Relaxed crystal structures

Ni3Si2 (Pnma), relaxed in r2SCAN:
{"group": "Pnma", "cell": {"a": 6.433, "b": 4.818, "c": 7.437}, "sites": [["Ni", "8d", 0.2511, -0.0011, 0.1203], ["Ni", "4c", 0.9116, 0.25, 0.1304], ["Si", "4c", 0.5615, 0.25, 0.0941], ["Si", "4c", 0.5928, 0.25, 0.637]]}

Ni3Ge2 (Cmcm), relaxed in r2SCAN:
{"group": "Cmcm", "cell": {"a": 12.487, "b": 11.039, "c": 7.07}, "sites": [["Ni", "4a", 0, 0, 0], ["Ni", "4c", 0, 0.3839, 0.25], ["Ni", "8f", 0, 0.2339, 0.563], ["Ni", "8g", 0.1829, 0.5059, 0.25], ["Ni", "8g", 0.2001, 0.7518, 0.25], ["Ni", "16h", 0.1708, 0.1194, 0.0634], ["Ge", "4c", 0, 0.1589, 0.25], ["Ge", "4c", 0, 0.5915, 0.25], ["Ge", "8g", 0.1206, 0.94, 0.25], ["Ge", "16h", 0.1524, 0.3444, 0.0382]]}

Ni3Ge2 (P63/m), relaxed in r2SCAN:
{"group": "P6_3/m", "cell": {"a": 13.284, "c": 4.937}, "sites": [["Ni", "2b", 0, 0, 0], ["Ni", "4f", "1/3", "2/3", -0.0013], ["Ni", "6g", 0.5, 0, 0], ["Ni", "12i", 0.324, 0.1626, -0.0005], ["Ni", "6h", 0.5069, 0.6676, 0.25], ["Ni", "6h", 0.9963, 0.6672, 0.25], ["Ge", "6h", 0.1657, 0.6667, 0.25], ["Ge", "6h", 0.6817, 0.6686, 0.25], ["Ge", "6h", 1.0008, 0.8451, 0.25], ["Ge", "6h", 0.8243, 0.4893, 0.25]]}

Ni3Si2 (Pnma), relaxed in PBEsol:
{"group": "Pnma", "cell": {"a": 6.418, "b": 4.814, "c": 7.42}, "sites": [["Ni", "8d", 0.25, -0.0011, 0.1212], ["Ni", "4c", 0.9117, 0.25, 0.1299], ["Si", "4c", 0.5608, 0.25, 0.0932], ["Si", "4c", 0.5938, 0.25, 0.638]]}

Ni3Be2 (R-3m), relaxed in PBEsol:
{"group": "R-3m", "cell": {"a": 3.71, "c": 22.788}, "sites": [["Ni", "3a", 0, 0, 0], ["Ni", "6c", 0, 0, 0.1034], ["Be", "6c", 0, 0, 0.1993], ["Ni", "6c", 0, 0, 0.2943], ["Be", "6c", 0, 0, 0.3978], ["Ni", "3b", 0, 0, 0.5]]}

Ni3As2 (Pnma), relaxed in PBEsol:
{"group": "Pnma", "cell": {"a": 6.495, "b": 5.084, "c": 7.76}, "sites": [["Ni", "8d", 0.2486, -0.003, 0.1114], ["Ni", "4c", 0.9109, 0.25, 0.141], ["As", "4c", 0.5589, 0.25, 0.092], ["As", "4c", 0.5877, 0.25, 0.6344]]}

Ni3Ge2 (Pmma), relaxed in PBEsol:
{"group": "Pmma", "cell": {"a": 4.926, "b": 3.779, "c": 6.66}, "sites": [["Ni", "2a", 0, 0, 0], ["Ni", "2d", 0, 0.5, 0.5], ["Ni", "2e", 0.25, 0, 0.6698], ["Ge", "2e", 0.25, 0, 0.3186], ["Ge", "2f", 0.25, 0.5, 0.871]]}

Ni3Si2 (Pmma), relaxed in r2SCAN:
{"group": "Pmma", "cell": {"a": 4.825, "b": 3.69, "c": 6.481}, "sites": [["Ni", "2a", 0, 0, 0], ["Ni", "2d", 0, 0.5, 0.5], ["Ni", "2e", 0.25, 0, 0.6716], ["Si", "2e", 0.25, 0, 0.3205], ["Si", "2f", 0.25, 0.5, 0.8717]]}

Ni3Si2 (R-3m), relaxed in r2SCAN:
{"group": "R-3m", "cell": {"a": 4.814, "c": 17.91}, "sites": [["Ni", "18h", 0.1649, 0.8351, 0.4366], ["Si", "6c", 0, 0, 0.1225], ["Si", "6c", 0, 0, 0.3313]]}
